Relaxed structures: Pnma Ni2Si(100) on R-3m BaTiF6(10-10)

2 cells of Ni2Si(100) on 1 of BaTiF6(10-10), with [001] along [0001]; the film is strained by +2.6% and −0.7% in the plane and −0.7% along its normal. The learned potential PET-MAD placed the film on the substrate, for up to three pairs of terminations. DFT then relaxed up to 6 Å on each side of the interface, with the rest of the substrate held and the rest of the film rigid, and the same atoms of each slab alone.

The interface (9 Ba, 54 F, 40 Ni, 20 Si and 9 Ti atoms), relaxed in r2SCAN+rVV10:
132
Lattice="7.1765 0 0 0 7.3458 0 0 0 46.08" pbc="T T F"
F 4.718 0.002 6.846
F 7.165 1.252 7.502
F 0.005 6.113 7.503
Ti 6.004 0.004 8.172
Ba 2.388 0.004 8.455
F 4.875 1.337 8.989
F 7.14 3.68 9.013
F 4.883 6.009 8.99
F 2.309 2.408 9.542
F 2.312 4.944 9.545
F 7.057 0.005 9.769
Ti 1.176 3.676 10.366
Ba 4.8 3.675 10.425
F 2.444 0.002 11.09
F 0.134 2.379 11.205
F 0.132 4.972 11.205
F 4.696 1.285 11.814
F 2.383 3.676 11.821
F 4.697 6.062 11.814
Ba 7.161 0.002 12.507
Ti 3.585 0 12.588
F 4.849 3.673 13.197
F 2.457 1.294 13.317
F 2.457 6.052 13.317
F 7.111 2.379 13.944
F 7.111 4.967 13.944
F 4.719 0 14.064
Ba 2.392 3.673 14.691
Ti 5.981 3.673 14.691
F 0.065 0 15.318
F 4.849 2.379 15.438
F 4.849 4.967 15.438
F 2.327 1.294 16.064
F 2.327 6.052 16.064
F 7.111 3.673 16.184
Ti 1.196 0 16.811
Ba 4.784 0 16.811
F 2.457 3.673 17.438
F 0.065 1.294 17.558
F 0.065 6.052 17.558
F 4.719 2.379 18.185
F 4.719 4.967 18.185
F 2.327 0 18.305
Ba 0 3.673 18.932
Ti 3.588 3.673 18.932
F 4.849 0 19.559
F 2.457 2.379 19.679
F 2.457 4.967 19.679
F 7.111 1.294 20.305
F 7.111 6.052 20.305
F 4.719 3.673 20.426
Ba 2.386 0 21.044
Ti 5.977 0 21.038
F 4.842 1.288 21.793
F 4.845 6.056 21.793
F 0.043 3.675 21.858
F 2.289 2.368 22.458
F 2.293 4.979 22.458
F 7.095 0.002 22.561
Ba 4.8 3.67 23.11
Ti 1.26 3.675 23.31
F 2.405 0 23.85
F 0.138 2.399 24.15
F 0.143 4.954 24.15
F 4.679 1.346 24.533
F 4.675 5.992 24.531
F 2.513 3.671 24.646
Ba 0.046 0.004 25.236
Ti 3.604 7.342 25.284
F 2.482 1.27 26.184
F 2.479 6.071 26.184
F 4.95 7.34 26.627
Ni 2.186 1.787 28.105
Ni 2.185 5.553 28.105
Ni 5.46 3.67 28.539
Ni 5.452 7.343 28.523
Si 3.166 3.67 29.003
Si 6.692 1.84 29.131
Si 6.693 5.5 29.131
Ni 0.817 3.67 29.208
Ni 0.787 7.343 29.229
Si 3.142 7.343 29.173
Ni 4.376 1.846 29.775
Ni 4.376 5.494 29.775
Ni 1.917 1.833 30.445
Ni 1.917 5.506 30.445
Ni 6.077 7.342 30.844
Ni 6.101 3.67 30.879
Ni 3.526 3.671 31.391
Ni 3.541 7.343 31.455
Si 1.181 3.67 31.61
Si 1.177 7.342 31.609
Si 4.846 1.843 31.976
Si 4.846 5.496 31.976
Ni 7.149 1.829 32.291
Ni 7.148 5.509 32.291
Ni 2.519 1.844 32.831
Ni 2.518 5.5 32.831
Ni 5.43 3.668 33.278
Ni 5.436 7.341 33.268
Ni 0.818 3.667 33.914
Ni 0.818 7.339 33.914
Si 3.152 0 34.076
Si 3.152 3.673 34.076
Si 6.74 1.837 34.512
Si 6.74 5.51 34.512
Ni 4.403 1.829 34.679
Ni 4.403 5.502 34.679
Ni 1.913 1.832 35.253
Ni 1.913 5.504 35.253
Ni 6.004 3.672 35.695
Ni 6.004 7.345 35.695
Ni 3.552 3.671 36.362
Ni 3.552 7.344 36.362
Si 1.218 3.671 36.453
Si 1.218 7.343 36.453
Si 4.789 1.836 36.979
Ni 7.141 1.835 36.962
Si 4.789 5.509 36.979
Ni 7.141 5.507 36.962
Ni 2.394 1.835 37.734
Ni 2.394 5.508 37.734
Ni 5.63 0 38.169
Ni 5.63 3.673 38.169
Ni 0.866 0 38.701
Ni 0.866 3.673 38.701
Si 3.222 3.67 38.829
Si 3.222 7.343 38.829
Si 6.727 1.836 39.214
Si 6.727 5.509 39.214
Ni 4.425 1.835 39.281
Ni 4.425 5.508 39.281

The slab of R-3m BaTiF6(10-10) alone (9 Ba, 54 F and 9 Ti atoms), relaxed in r2SCAN+rVV10:
72
Lattice="7.1765 0 0 0 7.3458 0 0 0 33.6" pbc="T T F"
F 4.718 0.002 6.835
F 7.165 1.252 7.491
F 0.005 6.113 7.492
Ti 6.004 0.004 8.161
Ba 2.388 0.004 8.444
F 4.875 1.337 8.979
F 7.14 3.68 9.002
F 4.883 6.009 8.979
F 2.309 2.408 9.531
F 2.312 4.944 9.534
F 7.057 0.005 9.758
Ti 1.176 3.676 10.355
Ba 4.8 3.675 10.414
F 2.444 0.002 11.079
F 0.134 2.379 11.194
F 0.132 4.972 11.194
F 4.696 1.285 11.804
F 2.383 3.676 11.811
F 4.697 6.062 11.803
Ba 7.161 0.002 12.496
Ti 3.585 0 12.577
F 4.849 3.673 13.186
F 2.457 1.294 13.306
F 2.457 6.052 13.306
F 7.111 2.379 13.933
F 7.111 4.967 13.933
F 4.719 0 14.053
Ba 2.392 3.673 14.68
Ti 5.981 3.673 14.68
F 0.065 0 15.307
F 4.849 2.379 15.427
F 4.849 4.967 15.427
F 2.327 1.294 16.053
F 2.327 6.052 16.053
F 7.111 3.673 16.174
Ti 1.196 0 16.8
Ba 4.784 0 16.8
F 2.457 3.673 17.427
F 0.065 1.294 17.547
F 0.065 6.052 17.547
F 4.719 2.379 18.174
F 4.719 4.967 18.174
F 2.327 0 18.294
Ba 0 3.673 18.921
Ti 3.588 3.673 18.921
F 4.849 0 19.548
F 2.457 2.379 19.668
F 2.457 4.967 19.668
F 7.111 1.294 20.295
F 7.111 6.052 20.295
F 4.719 3.673 20.415
Ti 5.982 0 21.022
Ba 2.402 0 21.083
F 4.867 1.288 21.79
F 0.013 3.672 21.79
F 4.867 6.058 21.788
F 2.262 2.374 22.401
F 2.261 4.973 22.405
F 7.12 7.345 22.525
Ti 1.224 3.671 23.246
Ba 4.775 3.673 23.161
F 2.51 0.002 23.814
F 0.09 2.397 24.067
F 0.089 4.943 24.069
F 4.691 1.336 24.599
F 2.452 3.669 24.591
F 4.691 6.01 24.596
Ba 0 7.344 25.157
Ti 3.561 7.345 25.409
F 2.385 1.243 26.076
F 2.386 6.097 26.07
F 4.836 7.343 26.745

The strained slab of Pnma Ni2Si(100) alone (40 Ni and 20 Si atoms), relaxed in r2SCAN+rVV10:
60
Lattice="7.1765 0 0 0 7.3458 0 0 0 25.6" pbc="T T F"
Ni 2.094 1.833 7.224
Ni 2.095 5.506 7.224
Ni 5.484 3.669 7.545
Ni 5.484 7.342 7.545
Si 3.181 3.669 8.015
Si 3.181 7.343 8.015
Si 6.727 1.833 8.103
Si 6.725 5.506 8.107
Ni 0.819 3.669 8.308
Ni 0.819 7.342 8.308
Ni 4.378 1.833 8.736
Ni 4.377 5.506 8.736
Ni 1.919 1.832 9.545
Ni 1.919 5.505 9.546
Ni 6.098 3.668 9.912
Ni 6.098 7.341 9.912
Ni 3.538 3.669 10.393
Ni 3.538 7.342 10.393
Si 1.188 3.668 10.678
Si 1.188 7.341 10.678
Si 4.848 1.832 10.962
Si 4.848 5.505 10.962
Ni 7.144 1.831 11.349
Ni 7.144 5.504 11.349
Ni 2.557 1.835 11.889
Ni 2.557 5.508 11.889
Ni 5.413 3.667 12.312
Ni 5.413 7.34 12.312
Ni 0.814 3.665 12.966
Ni 0.814 7.338 12.966
Si 3.148 3.672 13.128
Si 3.148 7.345 13.128
Si 6.736 1.835 13.564
Si 6.736 5.508 13.564
Ni 4.399 1.828 13.732
Ni 4.399 5.501 13.732
Ni 1.909 1.83 14.305
Ni 1.909 5.503 14.305
Ni 6 3.671 14.747
Ni 6 7.343 14.747
Ni 3.548 3.669 15.414
Ni 3.548 7.342 15.414
Si 1.214 3.669 15.505
Si 1.214 7.342 15.505
Si 4.785 1.834 16.031
Ni 7.137 1.833 16.014
Si 4.785 5.507 16.031
Ni 7.137 5.506 16.014
Ni 2.39 1.833 16.786
Ni 2.39 5.506 16.786
Ni 5.626 3.672 17.221
Ni 5.626 7.345 17.221
Ni 0.862 3.672 17.753
Ni 0.862 7.345 17.753
Si 3.218 3.669 17.881
Si 3.218 7.342 17.881
Ni 4.421 1.833 18.333
Si 6.723 1.835 18.265
Ni 4.421 5.506 18.333
Si 6.723 5.508 18.265

The interface (9 Ba, 54 F, 40 Ni, 20 Si and 9 Ti atoms), relaxed in r2SCAN+rVV10:
132
Lattice="7.1765 0 0 0 7.3458 0 0 0 46.08" pbc="T T F"
F 4.718 0.002 6.718
F 7.165 1.252 7.375
F 0.005 6.113 7.376
Ti 6.004 0.004 8.044
Ba 2.388 0.004 8.328
F 4.875 1.337 8.862
F 7.14 3.68 8.886
F 4.883 6.009 8.863
F 2.309 2.408 9.415
F 2.312 4.944 9.417
F 7.057 0.005 9.642
Ti 1.176 3.676 10.238
Ba 4.8 3.675 10.298
F 2.444 0.002 10.963
F 0.134 2.379 11.078
F 0.132 4.972 11.078
F 4.696 1.285 11.687
F 2.383 3.676 11.694
F 4.697 6.062 11.687
Ba 7.161 0.002 12.379
Ti 3.585 0 12.461
F 4.849 3.673 13.07
F 2.457 1.294 13.19
F 2.457 6.052 13.19
F 7.111 2.379 13.817
F 7.111 4.967 13.817
F 4.719 0 13.937
Ba 2.392 3.673 14.563
Ti 5.981 3.673 14.563
F 0.065 0 15.19
F 4.849 2.379 15.31
F 4.849 4.967 15.31
F 2.327 1.294 15.937
F 2.327 6.052 15.937
F 7.111 3.673 16.057
Ti 1.196 0 16.684
Ba 4.784 0 16.684
F 2.457 3.673 17.311
F 0.065 1.294 17.431
F 0.065 6.052 17.431
F 4.719 2.379 18.058
F 4.719 4.967 18.058
F 2.327 0 18.178
Ba 0 3.673 18.805
Ti 3.588 3.673 18.805
F 4.849 0 19.431
F 2.457 2.379 19.551
F 2.457 4.967 19.551
F 7.111 1.294 20.178
F 7.111 6.052 20.178
F 4.719 3.673 20.298
Ba 2.386 0.002 20.93
Ti 5.978 0 20.913
F 4.844 1.292 21.657
F 0.049 3.673 21.732
F 4.843 6.054 21.656
F 2.295 2.375 22.325
F 2.292 4.98 22.329
F 7.088 0 22.436
Ba 4.808 3.676 22.986
Ti 1.266 3.675 23.186
F 2.432 0.006 23.73
F 0.153 2.394 24.019
F 0.149 4.952 24.02
F 4.707 1.351 24.383
F 4.704 6.006 24.381
F 2.521 3.678 24.516
Ba 0.062 0.001 25.146
Ti 3.651 0.006 25.162
F 2.528 1.276 26.035
F 2.526 6.083 26.034
F 4.93 0.005 26.496
Ni 2.314 1.79 27.989
Ni 2.313 5.584 27.99
Si 1.118 3.687 28.588
Si 4.553 1.847 28.748
Ni 6.911 1.885 28.694
Si 4.553 5.528 28.748
Ni 6.911 5.49 28.695
Si 1.029 0.015 28.844
Ni 3.307 3.688 29.331
Ni 3.322 0.015 29.419
Ni 5.779 0.015 29.825
Ni 5.734 3.688 29.84
Ni 1.643 1.879 30.324
Ni 1.643 5.497 30.325
Ni 4.146 1.858 31.015
Ni 4.146 5.519 31.016
Si 6.509 1.859 31.05
Si 6.509 5.516 31.051
Si 2.836 3.688 31.528
Si 2.852 0.015 31.585
Ni 0.54 0.014 31.712
Ni 0.526 3.687 31.742
Ni 5.218 0.017 32.292
Ni 5.205 3.69 32.301
Ni 2.192 1.858 32.768
Ni 2.192 5.517 32.768
Ni 6.849 1.848 33.383
Ni 6.849 5.521 33.383
Si 4.515 1.855 33.545
Si 4.515 5.528 33.545
Si 0.927 0.018 33.981
Si 0.927 3.691 33.981
Ni 3.262 0.012 34.141
Ni 3.262 3.685 34.141
Ni 5.754 0.013 34.703
Ni 5.754 3.686 34.703
Ni 1.66 1.853 35.185
Ni 1.66 5.526 35.185
Ni 4.128 1.853 35.804
Ni 4.128 5.526 35.804
Si 6.465 1.853 35.881
Si 6.465 5.526 35.881
Si 2.899 0.019 36.448
Si 2.899 3.692 36.448
Ni 0.563 0.016 36.48
Ni 0.563 3.689 36.48
Ni 5.242 0.017 37.101
Ni 5.242 3.69 37.101
Ni 2.158 1.856 37.665
Ni 2.158 5.529 37.665
Ni 6.918 1.856 38.1
Ni 6.918 5.529 38.1
Si 4.669 1.856 38.654
Si 4.669 5.529 38.654
Si 1.01 0.021 38.767
Ni 3.351 0.019 38.771
Si 1.01 3.693 38.767
Ni 3.351 3.692 38.771
Ni 5.915 0.019 39.385
Ni 5.915 3.692 39.385

The strained slab of Pnma Ni2Si(100) alone (40 Ni and 20 Si atoms), relaxed in r2SCAN+rVV10:
60
Lattice="7.1765 0 0 0 7.3458 0 0 0 25.6" pbc="T T F"
Ni 2.327 1.854 7.11
Ni 2.327 5.527 7.11
Si 4.56 1.854 7.729
Ni 6.917 1.854 7.749
Si 4.56 5.527 7.729
Ni 6.917 5.527 7.749
Si 1.079 0.017 7.753
Si 1.079 3.69 7.753
Ni 3.331 0.018 8.389
Ni 3.331 3.69 8.389
Ni 5.765 0.017 8.865
Ni 5.765 3.69 8.865
Ni 1.605 1.853 9.418
Ni 1.605 5.526 9.418
Ni 4.145 1.854 10.018
Ni 4.145 5.527 10.018
Si 6.495 1.853 10.099
Si 6.495 5.526 10.099
Si 2.829 0.017 10.569
Si 2.829 3.69 10.569
Ni 0.518 0.016 10.787
Ni 0.518 3.689 10.787
Ni 5.192 0.019 11.334
Ni 5.192 3.692 11.334
Ni 2.212 1.853 11.825
Ni 2.212 5.526 11.825
Ni 6.851 1.85 12.429
Ni 6.851 5.523 12.429
Si 4.517 1.857 12.59
Si 4.517 5.53 12.59
Si 0.929 0.02 13.027
Si 0.929 3.693 13.027
Ni 3.264 0.014 13.186
Ni 3.264 3.687 13.186
Ni 5.756 0.015 13.749
Ni 5.756 3.688 13.749
Ni 1.662 1.855 14.231
Ni 1.662 5.528 14.231
Ni 4.13 1.855 14.85
Ni 4.13 5.528 14.85
Si 6.467 1.854 14.927
Si 6.467 5.527 14.927
Ni 0.564 0.018 15.526
Si 2.901 0.021 15.493
Ni 0.564 3.691 15.526
Si 2.901 3.693 15.493
Ni 5.244 0.019 16.147
Ni 5.244 3.692 16.147
Ni 2.159 1.858 16.711
Ni 2.159 5.531 16.711
Ni 6.919 1.858 17.146
Ni 6.919 5.531 17.146
Si 4.67 1.857 17.7
Si 4.67 5.53 17.7
Si 1.011 0.022 17.812
Ni 3.353 0.021 17.816
Si 1.011 3.695 17.812
Ni 3.353 3.694 17.816
Ni 5.917 0.021 18.431
Ni 5.917 3.694 18.431

The interface (9 Ba, 54 F, 40 Ni, 20 Si and 9 Ti atoms), relaxed in r2SCAN+rVV10:
132
Lattice="7.1765 0 0 0 7.3458 0 0 0 46.08" pbc="T T F"
F 4.718 0.002 6.778
F 7.165 1.252 7.434
F 0.005 6.113 7.435
Ti 6.004 0.004 8.104
Ba 2.388 0.004 8.387
F 4.875 1.337 8.922
F 7.14 3.68 8.945
F 4.883 6.009 8.923
F 2.309 2.408 9.475
F 2.312 4.944 9.477
F 7.057 0.005 9.702
Ti 1.176 3.676 10.298
Ba 4.8 3.675 10.358
F 2.444 0.002 11.023
F 0.134 2.379 11.138
F 0.132 4.972 11.138
F 4.696 1.285 11.747
F 4.697 6.062 11.747
F 2.383 3.676 11.754
Ba 7.161 0.002 12.439
Ti 3.585 0 12.521
F 4.849 3.673 13.129
F 2.457 1.294 13.25
F 2.457 6.052 13.25
F 7.111 2.379 13.876
F 7.111 4.967 13.876
F 4.719 0 13.997
Ba 2.392 3.673 14.623
Ti 5.981 3.673 14.623
F 0.065 0 15.25
F 4.849 2.379 15.37
F 4.849 4.967 15.37
F 2.327 1.294 15.997
F 2.327 6.052 15.997
F 7.111 3.673 16.117
Ti 1.196 0 16.744
Ba 4.784 0 16.744
F 2.457 3.673 17.371
F 0.065 1.294 17.491
F 0.065 6.052 17.491
F 4.719 2.379 18.117
F 4.719 4.967 18.117
F 2.327 0 18.238
Ba 0 3.673 18.864
Ti 3.588 3.673 18.864
F 4.849 0 19.491
F 2.457 2.379 19.611
F 2.457 4.967 19.611
F 7.111 1.294 20.238
F 7.111 6.052 20.238
F 4.719 3.673 20.358
Ti 5.976 0 20.968
Ba 2.386 7.345 20.982
F 4.848 1.291 21.725
F 4.849 6.054 21.725
F 0.036 3.672 21.767
F 2.279 2.367 22.381
F 2.28 4.974 22.38
F 7.1 0 22.482
Ba 4.79 3.672 23.061
Ti 1.242 3.671 23.227
F 2.388 7.343 23.766
F 0.108 2.396 24.049
F 0.109 4.946 24.049
F 4.639 1.33 24.467
F 4.64 6.011 24.467
F 2.483 3.671 24.571
Ba 7.152 7.344 25.129
Ti 3.545 7.343 25.237
F 2.421 1.269 26.074
F 2.422 6.071 26.074
F 4.819 7.343 26.594
Ni 1.985 1.815 28.149
Ni 1.985 5.517 28.148
Si 6.83 1.882 28.291
Si 6.83 5.451 28.291
Si 3.166 3.666 28.708
Ni 5.493 7.34 28.743
Ni 5.523 3.667 28.786
Si 3.065 7.339 28.943
Ni 0.837 3.666 29.335
Ni 0.726 7.339 29.307
Ni 4.016 1.847 29.812
Ni 4.016 5.486 29.812
Si 1.654 1.814 30.54
Ni 6.493 1.84 30.544
Si 1.654 5.518 30.54
Ni 6.493 5.492 30.544
Si 5.21 3.667 31.041
Si 5.219 7.339 30.977
Ni 2.869 3.666 31.214
Ni 2.876 7.339 31.27
Ni 0.419 3.665 31.839
Ni 0.403 7.338 31.83
Ni 4.591 1.818 32.269
Ni 4.591 5.516 32.269
Ni 2.062 1.831 32.868
Ni 2.062 5.497 32.868
Si 6.912 1.829 33.054
Si 6.911 5.499 33.054
Si 3.317 0 33.498
Si 3.317 3.673 33.498
Ni 5.652 3.667 33.657
Ni 5.652 7.34 33.657
Ni 0.98 3.644 34.274
Ni 0.98 7.317 34.274
Ni 3.999 1.833 34.69
Ni 3.999 5.506 34.69
Ni 6.529 1.825 35.29
Ni 6.529 5.498 35.29
Si 1.679 1.821 35.514
Si 1.679 5.494 35.514
Si 5.299 3.664 35.929
Si 5.299 7.337 35.929
Ni 2.946 3.662 36.125
Ni 2.946 7.335 36.125
Ni 0.411 3.662 36.685
Ni 0.411 7.334 36.685
Ni 4.535 1.828 37.042
Ni 4.535 5.501 37.042
Ni 2.094 1.827 37.77
Ni 2.094 5.5 37.77
Si 6.961 1.829 38.341
Ni 5.665 3.664 38.304
Si 6.961 5.502 38.341
Ni 5.665 7.337 38.304
Si 3.305 3.665 38.481
Si 3.305 7.338 38.481
Ni 1.009 3.663 39.01
Ni 1.009 7.336 39.01
Ni 4.304 1.829 39.345
Ni 4.304 5.502 39.345

The strained slab of Pnma Ni2Si(100) alone (40 Ni and 20 Si atoms), relaxed in r2SCAN+rVV10:
60
Lattice="7.1765 0 0 0 7.3458 0 0 0 25.6" pbc="T T F"
Si 6.732 1.828 7.244
Si 6.732 5.501 7.244
Ni 1.911 1.828 7.291
Ni 1.911 5.501 7.291
Si 3.142 3.664 7.702
Si 3.143 7.337 7.701
Ni 5.492 3.665 7.782
Ni 5.493 7.338 7.782
Ni 0.732 3.664 8.32
Ni 0.732 7.337 8.321
Ni 3.971 1.828 8.789
Ni 3.971 5.501 8.789
Ni 6.44 1.828 9.531
Ni 6.44 5.501 9.531
Si 1.594 1.828 9.585
Si 1.594 5.5 9.585
Si 5.164 3.665 10.018
Si 5.163 7.338 10.018
Ni 2.834 3.664 10.209
Ni 2.833 7.337 10.209
Ni 0.36 3.664 10.824
Ni 0.36 7.337 10.824
Ni 4.529 1.829 11.265
Ni 4.53 5.502 11.265
Ni 2.004 1.826 11.868
Ni 2.004 5.498 11.868
Si 6.848 1.826 12.045
Si 6.848 5.498 12.045
Si 3.252 3.671 12.488
Si 3.252 7.343 12.488
Ni 5.587 3.665 12.647
Ni 5.587 7.338 12.647
Ni 0.915 3.642 13.264
Ni 0.915 7.315 13.264
Ni 3.934 1.831 13.679
Ni 3.934 5.504 13.679
Ni 6.464 1.823 14.28
Ni 6.464 5.496 14.28
Si 1.614 1.818 14.504
Si 1.614 5.491 14.504
Si 5.233 3.662 14.919
Si 5.233 7.335 14.919
Ni 2.881 3.66 15.114
Ni 2.881 7.333 15.114
Ni 0.345 3.659 15.675
Ni 0.345 7.332 15.675
Ni 4.47 1.825 16.032
Ni 4.47 5.498 16.032
Ni 2.029 1.825 16.76
Ni 2.029 5.498 16.76
Si 6.895 1.827 17.33
Ni 5.6 3.662 17.294
Si 6.895 5.499 17.33
Ni 5.6 7.335 17.294
Si 3.24 3.663 17.471
Si 3.24 7.336 17.471
Ni 0.944 3.661 18
Ni 0.944 7.334 18
Ni 4.239 1.827 18.335
Ni 4.239 5.5 18.335
